Relaxed surfaces of Tm2PbCu2 (P4/mbm)

Miller indices refer to the conventional cell with roughly a = 7.4 Å, c = 3.7 Å. A slab's termination, or an adsorbate's site, needn't be the most stable one. Unless it was free, the lattice is the bulk crystal's, which may come from another functional.

A (201) slab (16 Cu, 8 Pb and 16 Tm atoms), relaxed in r2SCAN:
40
Lattice="7.4162 0 0 0 10.5192 0 0 0 24.4414" pbc="T T F"
Cu 6.469 2.004 7.85
Cu 4.655 7.264 7.85
Tm 4.983 4.394 8.049
Tm 6.141 9.654 8.049
Pb 3.677 1.31 8.091
Pb 0.032 6.57 8.091
Tm 1.301 3.577 8.717
Tm 2.407 8.837 8.717
Cu 0.945 0.8 8.79
Cu 2.763 6.059 8.79
Cu 6.573 4.661 10.284
Cu 4.551 9.92 10.284
Tm 6.223 1.763 10.515
Tm 4.901 7.022 10.515
Pb 3.73 3.939 10.923
Pb 7.394 9.199 10.923
Tm 2.433 0.94 11.323
Tm 1.275 6.2 11.323
Cu 0.886 3.389 11.527
Cu 2.822 8.649 11.527
Cu 4.594 1.995 12.914
Cu 6.53 7.254 12.914
Tm 6.141 4.444 13.119
Tm 4.983 9.703 13.119
Pb 0.022 1.445 13.518
Pb 3.686 6.704 13.518
Tm 2.515 3.621 13.927
Tm 1.193 8.881 13.927
Cu 2.865 0.723 14.158
Cu 0.843 5.983 14.158
Tm 5.009 1.807 15.724
Cu 4.653 4.584 15.652
Tm 6.115 7.066 15.724
Cu 6.471 9.844 15.652
Tm 1.275 0.99 16.392
Pb 7.385 4.074 16.35
Tm 2.433 6.249 16.392
Pb 3.74 9.333 16.35
Cu 2.761 3.38 16.591
Cu 0.947 8.639 16.591

A (201) slab with H2O added as an adsorbate (16 Cu, 2 H, 1 O, 8 Pb and 16 Tm atoms), relaxed in r2SCAN with the first 20 atoms held:
43
Lattice="7.4162 0 0 0 10.5192 0 0 0 24.4414" pbc="T T F"
Cu 6.469 2.004 6.6
Cu 4.655 7.264 6.6
Pb 3.677 1.31 6.841
Tm 4.983 4.394 6.799
Pb 0.032 6.57 6.841
Tm 6.141 9.654 6.799
Cu 0.945 0.8 7.54
Tm 1.301 3.577 7.467
Cu 2.763 6.059 7.54
Tm 2.407 8.837 7.467
Cu 6.573 4.661 9.034
Cu 4.551 9.92 9.034
Tm 6.223 1.763 9.265
Tm 4.901 7.022 9.265
Pb 3.73 3.939 9.673
Pb 7.394 9.199 9.673
Tm 2.433 0.94 10.073
Tm 1.275 6.2 10.073
Cu 0.886 3.389 10.278
Cu 2.822 8.649 10.278
Cu 4.595 2.001 11.668
Cu 6.532 7.255 11.659
Tm 6.146 4.444 11.87
Tm 4.985 9.703 11.872
Pb 0.02 1.447 12.263
Pb 3.676 6.7 12.295
Tm 2.51 3.626 12.67
Tm 1.2 8.886 12.663
Cu 2.867 0.735 12.912
Cu 0.853 5.994 12.915
Cu 4.657 4.575 14.398
Tm 6.127 7.061 14.447
Cu 6.47 9.836 14.407
Tm 5.027 1.813 14.469
Tm 1.257 0.979 15.136
Pb 7.385 4.097 15.125
Pb 3.742 9.342 15.086
Cu 2.766 3.344 15.322
Tm 2.45 6.228 15.267
Cu 0.95 8.615 15.312
H 4.039 5.526 17.361
O 3.321 6.181 17.429
H 3.744 7.024 17.651

A (201) slab with H2O added as an adsorbate (16 Cu, 2 H, 1 O, 8 Pb and 16 Tm atoms), relaxed in r2SCAN with the first 20 atoms held:
43
Lattice="7.4162 0 0 0 10.5192 0 0 0 24.4414" pbc="T T F"
Cu 6.469 2.004 6.6
Cu 4.655 7.264 6.6
Pb 3.677 1.31 6.841
Tm 4.983 4.394 6.799
Pb 0.032 6.57 6.841
Tm 6.141 9.654 6.799
Cu 0.945 0.8 7.54
Tm 1.301 3.577 7.467
Cu 2.763 6.059 7.54
Tm 2.407 8.837 7.467
Cu 6.573 4.661 9.034
Cu 4.551 9.92 9.034
Tm 6.223 1.763 9.265
Tm 4.901 7.022 9.265
Pb 3.73 3.939 9.673
Pb 7.394 9.199 9.673
Tm 2.433 0.94 10.073
Tm 1.275 6.2 10.073
Cu 0.886 3.389 10.278
Cu 2.822 8.649 10.278
Cu 4.584 2.034 11.698
Cu 6.523 7.277 11.687
Tm 6.174 4.456 11.845
Tm 4.975 9.718 11.878
Pb 0.002 1.441 12.261
Pb 3.697 6.704 12.279
Tm 2.457 3.627 12.651
Tm 1.189 8.895 12.675
Cu 2.849 0.761 12.929
Cu 0.847 6.03 12.943
Cu 4.641 4.487 14.199
Cu 6.455 9.817 14.411
Tm 5.013 1.812 14.49
Tm 6.097 7.059 14.499
Pb 3.679 9.44 15.054
Tm 1.219 1.008 15.152
Pb 7.399 4.111 15.154
Tm 2.501 6.264 15.178
Cu 2.758 3.378 15.306
Cu 0.932 8.6 15.338
O 4.593 6.433 16.533
H 4.986 5.574 16.791
H 4.719 7.078 17.247

A (201) slab with NH3 added as an adsorbate (16 Cu, 3 H, 1 N, 8 Pb and 16 Tm atoms), relaxed in r2SCAN with the first 20 atoms held:
44
Lattice="7.4162 0 0 0 10.5192 0 0 0 24.4414" pbc="T T F"
Cu 6.469 2.004 6.6
Cu 4.655 7.264 6.6
Pb 3.677 1.31 6.841
Tm 4.983 4.394 6.799
Pb 0.032 6.57 6.841
Tm 6.141 9.654 6.799
Cu 0.945 0.8 7.54
Tm 1.301 3.577 7.467
Cu 2.763 6.059 7.54
Tm 2.407 8.837 7.467
Cu 6.573 4.661 9.034
Cu 4.551 9.92 9.034
Tm 6.223 1.763 9.265
Tm 4.901 7.022 9.265
Pb 3.73 3.939 9.673
Pb 7.394 9.199 9.673
Tm 2.433 0.94 10.073
Tm 1.275 6.2 10.073
Cu 0.886 3.389 10.278
Cu 2.822 8.649 10.278
Cu 4.596 1.989 11.664
Cu 6.528 7.258 11.665
Tm 6.137 4.441 11.873
Tm 4.976 9.702 11.877
Pb 0.029 1.446 12.29
Pb 3.685 6.703 12.257
Tm 2.51 3.622 12.663
Tm 1.193 8.887 12.67
Cu 2.857 0.734 12.919
Cu 0.839 5.987 12.903
Cu 4.657 4.574 14.41
Cu 6.466 9.834 14.405
Tm 5.002 1.797 14.465
Tm 6.096 7.065 14.465
Pb 7.382 4.072 15.093
Tm 2.44 6.234 15.124
Pb 3.733 9.346 15.124
Tm 1.246 0.97 15.264
Cu 2.761 3.359 15.315
Cu 0.94 8.597 15.325
N 0.934 0.888 17.655
H 0.104 0.339 17.861
H 1.721 0.446 18.12
H 0.807 1.812 18.057
